Relaxed structures: Fm-3m CaO(100) on Cmc21 BaMgF4(010)

6 cells of CaO(100) on 3 of BaMgF4(010), with [011] along [10-1]; the film is strained by +4.5% and −1.3% in the plane and −0.6% along its normal. The learned potential PET-MAD placed the film on the substrate, for up to three pairs of terminations. DFT then relaxed up to 6 Å on each side of the interface, with the rest of the substrate held and the rest of the film rigid, and the same atoms of each slab alone.

The interface (18 Ba, 48 Ca, 72 F, 18 Mg and 48 O atoms), relaxed in r2SCAN+rVV10:
204
Lattice="4.1085 5.7646 0 -8.217 5.7646 0 0 0 51.84" pbc="T T F"
F -2.054 4.315 6.577
F 2.054 4.315 6.577
F -2.054 10.079 6.577
F -6.163 7.196 6.952
F -2.054 7.196 6.952
F 2.054 7.196 6.952
Ba -4.111 2.891 7.441
Ba -0.003 2.891 7.441
Ba -4.111 8.656 7.441
Mg -6.162 5.606 8.018
Mg -2.054 5.606 8.018
Mg 2.055 5.606 8.018
F -4.109 5.572 8.189
F 0 5.572 8.189
F -4.109 11.337 8.189
F -2.055 3.886 9.099
F 2.054 3.886 9.099
F -2.055 9.651 9.099
F -6.163 6.726 9.65
F -2.054 6.726 9.65
F 2.054 6.726 9.65
F 0.001 2.664 10.479
F -4.108 8.429 10.479
F 0.001 8.429 10.479
Mg -2.053 2.69 10.622
Mg -6.161 8.455 10.622
Mg -2.053 8.455 10.622
Ba -4.109 5.752 11.45
Ba 0 5.752 11.45
Ba -4.109 11.516 11.45
F -2.054 4.199 11.808
F 2.054 4.199 11.808
F -2.054 9.963 11.808
F -2.054 1.515 12.176
F -6.163 7.279 12.176
F -2.054 7.279 12.176
F -4.108 4.397 13.698
F 0 4.397 13.698
F -4.109 10.162 13.698
F 0 1.317 14.067
F -4.108 7.081 14.067
F 0 7.081 14.067
Ba -2.054 2.869 14.425
Ba -6.163 8.634 14.425
Ba -2.054 8.634 14.425
Mg -4.109 5.569 15.251
Mg 0 5.569 15.251
Mg -4.109 11.334 15.251
F -6.163 5.54 15.375
F -2.054 5.54 15.375
F 2.054 5.54 15.375
F -4.109 3.819 16.181
F 0 3.819 16.181
F -4.109 9.584 16.181
F 0 0.937 16.816
F -4.108 6.702 16.816
F 0 6.702 16.816
F -2.054 2.657 17.622
F -6.163 8.422 17.622
F -2.054 8.422 17.622
Mg 0 2.687 17.746
Mg -4.108 8.452 17.746
Mg 0 8.452 17.746
Ba -6.163 5.752 18.572
Ba -2.054 5.752 18.572
Ba 2.054 5.752 18.572
F -4.108 4.199 18.931
F 0 4.199 18.931
F -4.108 9.963 18.931
F 0 1.515 19.299
F -4.108 7.279 19.299
F 0 7.279 19.299
F -6.163 4.397 20.821
F -2.054 4.397 20.821
F 2.054 4.397 20.821
F -6.163 7.081 21.189
F -2.054 7.081 21.189
F 2.054 7.081 21.189
Ba -4.106 8.624 21.548
Ba 0.002 2.849 21.583
Ba -0.003 8.632 21.564
F -4.118 5.514 22.449
Mg -6.148 5.578 22.388
Mg -2.095 5.575 22.371
Mg 2.087 5.572 22.367
F 0.001 5.539 22.544
F -4.089 11.333 22.468
F -2.039 3.847 23.32
F -2.128 9.584 23.341
F 2.16 3.918 23.476
F 2.084 6.727 23.904
F -6.087 6.833 23.871
F -2.143 6.786 23.907
F 0.008 2.788 24.686
F 0.044 8.319 24.675
Mg -2.033 2.679 24.908
Mg -6.239 8.429 25.038
Mg -1.941 8.493 24.965
F -4.109 8.516 25.141
Ba -0.027 5.636 25.414
Ba -4.157 11.289 25.594
Ba -4.051 5.915 25.808
F -2.181 4.237 26.004
F -6.025 4.323 25.991
F 1.892 4.201 26.244
F -1.734 1.497 26.391
F -6.343 7.043 26.399
F -1.793 7.208 26.419
O -3.829 6.245 28.503
O -4.392 11.102 28.518
Ca -0.693 2.017 28.617
Ca -3.428 3.812 28.706
O -0.956 4.406 28.702
Ca 1.396 4.808 28.709
Ca -6.181 5.848 28.703
Ca -1.358 6.822 28.718
Ca -4.101 8.707 28.712
O 0.949 7.23 28.782
O -1.7 9.195 28.822
O 1.73 2.493 28.86
O -0.699 1.953 31.016
O -3.399 3.913 31.026
Ca -1.011 4.375 31.033
Ca 3.775 5.35 31.037
O -6.16 5.818 31.05
Ca -3.767 6.283 31.038
O -4.094 8.696 31.022
Ca 1.708 2.455 31.073
O 1.408 4.869 31.056
O -1.408 6.758 31.058
Ca 1.036 7.242 31.056
Ca -1.706 9.181 31.066
Ca -0.678 1.97 33.418
O 1.719 2.451 33.418
Ca -3.417 3.892 33.418
O -1.02 4.372 33.418
Ca 1.376 4.853 33.418
O 3.773 5.333 33.418
Ca -6.156 5.814 33.418
O -3.759 6.294 33.418
Ca -1.363 6.774 33.418
O 1.034 7.255 33.418
Ca -4.102 8.696 33.418
O -1.705 9.176 33.418
O -0.678 1.97 35.8
Ca 1.719 2.451 35.8
O -3.417 3.892 35.8
Ca -1.02 4.372 35.8
O 1.376 4.853 35.8
Ca 3.773 5.333 35.8
O -6.156 5.814 35.8
Ca -3.759 6.294 35.8
O -1.363 6.774 35.8
Ca 1.034 7.255 35.8
O -4.102 8.696 35.8
Ca -1.705 9.176 35.8
Ca -0.678 1.97 38.182
O 1.719 2.451 38.182
Ca -3.417 3.892 38.182
O -1.02 4.372 38.182
Ca 1.376 4.853 38.182
O 3.773 5.333 38.182
Ca -6.156 5.814 38.182
O -3.759 6.294 38.182
Ca -1.363 6.774 38.182
O 1.034 7.255 38.182
Ca -4.102 8.696 38.182
O -1.705 9.176 38.182
O -0.678 1.97 40.565
Ca 1.719 2.451 40.565
O -3.417 3.892 40.565
Ca -1.02 4.372 40.565
O 1.376 4.853 40.565
Ca 3.773 5.333 40.565
O -6.156 5.814 40.565
Ca -3.759 6.294 40.565
O -1.363 6.774 40.565
Ca 1.034 7.255 40.565
O -4.102 8.696 40.565
Ca -1.705 9.176 40.565
Ca -0.676 1.971 42.938
O 1.716 2.451 42.931
Ca -3.415 3.893 42.938
O -1.022 4.372 42.931
Ca 1.379 4.854 42.938
O 3.771 5.333 42.931
Ca -6.154 5.814 42.938
O -3.761 6.294 42.931
Ca -1.361 6.775 42.938
O 1.032 7.254 42.931
Ca -4.099 8.697 42.938
O -1.707 9.176 42.931
O -0.679 1.968 45.252
Ca 1.719 2.451 45.279
O -3.418 3.89 45.252
Ca -1.02 4.372 45.279
O 1.375 4.851 45.252
Ca 3.773 5.333 45.279
O -6.157 5.811 45.252
Ca -3.759 6.294 45.279
O -1.363 6.772 45.252
Ca 1.034 7.254 45.279
O -4.102 8.694 45.252
Ca -1.705 9.176 45.279

The strained slab of Fm-3m CaO(100) alone (48 Ca and 48 O atoms), relaxed in r2SCAN+rVV10:
96
Lattice="4.1085 5.7646 0 -8.217 5.7646 0 0 0 30.24" pbc="T T F"
Ca -0.657 1.956 6.842
Ca -3.397 3.877 6.842
Ca 1.397 4.838 6.842
Ca -6.135 5.799 6.842
Ca -1.342 6.76 6.842
Ca -4.081 8.681 6.842
O -1 4.357 6.861
O -3.739 6.279 6.861
O 1.054 7.24 6.861
O -6.478 8.2 6.861
O -1.685 9.161 6.861
O -4.424 11.083 6.861
O -0.658 1.956 9.169
O -3.397 3.877 9.169
Ca -1 4.358 9.178
O 1.396 4.838 9.169
O -6.136 5.799 9.169
Ca -3.739 6.279 9.178
O -1.343 6.76 9.169
Ca 1.054 7.24 9.178
Ca -6.478 8.201 9.178
O -4.082 8.681 9.169
Ca -1.685 9.162 9.178
Ca -4.424 11.083 9.178
Ca -0.657 1.956 11.547
Ca -3.396 3.877 11.547
O -1 4.358 11.547
Ca 1.397 4.838 11.547
Ca -6.135 5.799 11.547
O -3.739 6.279 11.547
Ca -1.342 6.76 11.547
O 1.054 7.24 11.547
O -6.478 8.201 11.547
Ca -4.081 8.681 11.547
O -1.685 9.162 11.547
O -4.424 11.083 11.547
O -0.657 1.956 13.93
O -3.396 3.877 13.93
Ca -1 4.358 13.93
O 1.397 4.838 13.93
O -6.135 5.799 13.93
Ca -3.739 6.279 13.93
O -1.342 6.76 13.93
Ca 1.054 7.24 13.93
Ca -6.478 8.201 13.93
O -4.081 8.681 13.93
Ca -1.685 9.162 13.93
Ca -4.424 11.083 13.93
Ca -0.657 1.956 16.312
Ca -3.396 3.877 16.312
O -1 4.358 16.312
Ca 1.397 4.838 16.312
Ca -6.135 5.799 16.312
O -3.739 6.279 16.312
Ca -1.342 6.76 16.312
O 1.054 7.24 16.312
O -6.478 8.201 16.312
Ca -4.081 8.681 16.312
O -1.685 9.162 16.312
O -4.424 11.083 16.312
O -0.657 1.956 18.694
O -3.396 3.877 18.694
Ca -1 4.358 18.694
O 1.397 4.838 18.694
O -6.135 5.799 18.694
Ca -3.739 6.279 18.694
O -1.342 6.76 18.694
Ca 1.054 7.24 18.694
Ca -6.478 8.201 18.694
O -4.081 8.681 18.694
Ca -1.685 9.162 18.694
Ca -4.424 11.083 18.694
Ca -0.655 1.957 21.068
O 1.737 2.436 21.06
Ca -3.394 3.878 21.068
O -1.002 4.358 21.06
Ca 1.399 4.839 21.068
O 3.791 5.318 21.06
Ca -6.133 5.8 21.068
O -3.741 6.279 21.06
Ca -1.34 6.761 21.068
O 1.052 7.24 21.06
Ca -4.079 8.682 21.068
O -1.687 9.162 21.06
O -0.658 1.954 23.382
O -3.397 3.875 23.382
Ca -1 4.358 23.408
O 1.396 4.836 23.382
O -6.136 5.797 23.382
Ca -3.739 6.279 23.408
O -1.343 6.758 23.382
Ca 1.055 7.24 23.408
Ca -6.478 8.201 23.408
O -4.082 8.679 23.382
Ca -1.684 9.162 23.408
Ca -4.423 11.083 23.408
